Relaxed crystal structures

Zr2CSb2 (P-3m1), relaxed in r2SCAN:
{"group": "P-3m1", "cell": {"a": 3.366, "c": 11.242}, "sites": [["Zr", "2d", "1/3", "2/3", 0.1122], ["Sb", "2d", "1/3", "2/3", 0.6729], ["C", "1a", 0, 0, 0]]}

Zr2Sn2C (P-3m1), relaxed in r2SCAN:
{"group": "P-3m1", "cell": {"a": 3.369, "c": 10.256}, "sites": [["Zr", "2d", "1/3", "2/3", 0.1222], ["Sn", "2d", "1/3", "2/3", 0.6363], ["C", "1a", 0, 0, 0]]}

Zr3Hg2C2 (R-3m), relaxed in r2SCAN:
{"group": "R-3m", "cell": {"a": 3.364, "c": 37.018}, "sites": [["Zr", "3a", 0, 0, 0], ["Zr", "6c", 0, 0, 0.2639], ["Hg", "6c", 0, 0, 0.134], ["C", "6c", 0, 0, 0.3717]]}

Zr3C2Bi2 (R-3m), relaxed in r2SCAN:
{"group": "R-3m", "cell": {"a": 3.394, "c": 42.646}, "sites": [["Zr", "3a", 0, 0, 0], ["Zr", "6c", 0, 0, 0.2731], ["Bi", "6c", 0, 0, 0.1196], ["C", "6c", 0, 0, 0.3661]]}

Zr3Tl2C2 (R-3m), relaxed in r2SCAN:
{"group": "R-3m", "cell": {"a": 3.404, "c": 37.493}, "sites": [["Zr", "3a", 0, 0, 0], ["Zr", "6c", 0, 0, 0.2659], ["Tl", "6c", 0, 0, 0.1337], ["C", "6c", 0, 0, 0.3708]]}

Zr4Pb3C2 (P-6m2), relaxed in r2SCAN:
{"group": "P-6m2", "cell": {"a": 3.399, "c": 18.088}, "sites": [["Zr", "2h", "1/3", "2/3", 0.1381], ["Zr", "2i", "2/3", "1/3", 0.2744], ["Pb", "1e", "2/3", "1/3", 0], ["Pb", "2h", "1/3", "2/3", 0.4138], ["C", "2g", 0, 0, 0.2056]]}

Zr6Pb4C3 (R-3m), relaxed in r2SCAN:
{"group": "R-3m", "cell": {"a": 3.404, "c": 76.594}, "sites": [["Zr", "6c", 0, 0, 0.3493], ["Zr", "6c", 0, 0, 0.4143], ["Zr", "6c", 0, 0, 0.2202], ["Pb", "6c", 0, 0, 0.2848], ["Pb", "6c", 0, 0, 0.4794], ["C", "3a", 0, 0, 0], ["C", "6c", 0, 0, 0.0969]]}

Zr3C2Bi2 (P-3m1), relaxed in r2SCAN:
{"group": "P-3m1", "cell": {"a": 3.394, "c": 14.555}, "sites": [["Zr", "1a", 0, 0, 0], ["Zr", "2d", "1/3", "2/3", 0.8234], ["Bi", "2c", 0, 0, 0.3505], ["C", "2d", "1/3", "2/3", 0.0961]]}

Zr4Pb3C2 (P63/mmc), relaxed in r2SCAN:
{"group": "P6_3/mmc", "cell": {"a": 3.39, "c": 37.848}, "sites": [["Zr", "4f", "1/3", "2/3", 0.316], ["Zr", "4f", "1/3", "2/3", 0.6189], ["Pb", "2d", "1/3", "2/3", 0.75], ["Pb", "4f", "1/3", "2/3", 0.4526], ["C", "4e", 0, 0, 0.3483]]}

Zr4Pb3C2 (P3m1), relaxed in r2SCAN:
{"group": "P3m1", "cell": {"a": 3.403, "c": 17.942}, "sites": [["Zr", "1a", 0, 0, 0], ["Zr", "1c", "2/3", "1/3", 0.1417], ["Zr", "1c", "2/3", "1/3", 0.4181], ["Zr", "1b", "1/3", "2/3", 0.858], ["Pb", "1a", 0, 0, 0.2814], ["Pb", "1a", 0, 0, 0.5514], ["Pb", "1a", 0, 0, 0.7199], ["C", "1b", "1/3", "2/3", 0.0778], ["C", "1c", "2/3", "1/3", 0.9216]]}
